Relaxed point defects in ZrMnNi4 (F-43m)

Each is one defect in a periodic cell, named by the atoms that it adds and removes. Nearby atoms may have rearranged, and its site needn't be the most stable one. Unless it was free, the lattice is the bulk crystal's, which may come from another functional.

One interstitial H atom (HMn8Ni32Zr8, net moment 40.6 μB), relaxed in r2SCAN with the lattice free:
49
Lattice="6.7679 -6.7496 -0.0137 -0.0001 -6.736 6.736 -6.7679 -0.0137 -6.7496" pbc="T T T"
Zr -3.398 -3.365 -6.747
Ni 0.833 -7.595 -4.243
Ni -0.836 -5.92 -4.243
Ni -2.538 -4.214 -4.238
Ni -4.231 -2.547 -4.225
Zr -3.359 -6.761 -3.406
Zr -3.398 -0.024 -3.406
Ni -0.835 -7.598 -2.566
Ni 0.834 -5.918 -2.563
Ni -4.186 -4.216 -2.556
Ni -2.538 -2.534 -2.557
Mn 1.692 -8.444 -1.704
Mn -1.69 -5.063 -1.709
Ni -2.537 -7.592 -0.86
Ni 4.233 -7.573 -0.877
Ni -4.184 -5.91 -0.862
Ni 2.531 -5.912 -0.859
Ni 0.834 -4.209 -0.854
Ni -0.836 -2.529 -0.852
Ni 0.909 -10.918 -0.826
Ni -0.833 -9.271 -0.846
Zr 0.004 -6.746 -0.026
Zr -3.359 -3.366 -0.011
Ni -0.834 -10.937 0.819
Ni 0.859 -9.271 0.821
Ni -4.23 -7.579 0.807
Ni 2.569 -7.582 0.81
Ni -2.537 -5.911 0.82
Ni 4.233 -5.894 0.801
Ni -0.835 -4.205 0.826
Ni 0.833 -2.528 0.823
Mn 1.692 -11.794 1.645
Mn -1.667 -8.431 1.659
Mn 5.093 -8.43 1.658
Mn 1.692 -5.067 1.672
Ni 4.234 -10.968 2.518
Ni 2.57 -9.281 2.509
Ni 0.859 -7.593 2.5
Ni -0.833 -5.925 2.5
Zr 0.004 -10.117 3.346
Zr 0 -3.381 3.373
Ni 0.909 -5.946 4.146
Ni 2.531 -10.95 4.178
Ni 4.234 -9.29 4.196
Ni -0.834 -7.59 4.166
Mn 4.892 -11.801 5.029
H 6.697 -11.77 4.999
Mn 1.692 -8.417 5.023
Zr 0 -6.716 6.707
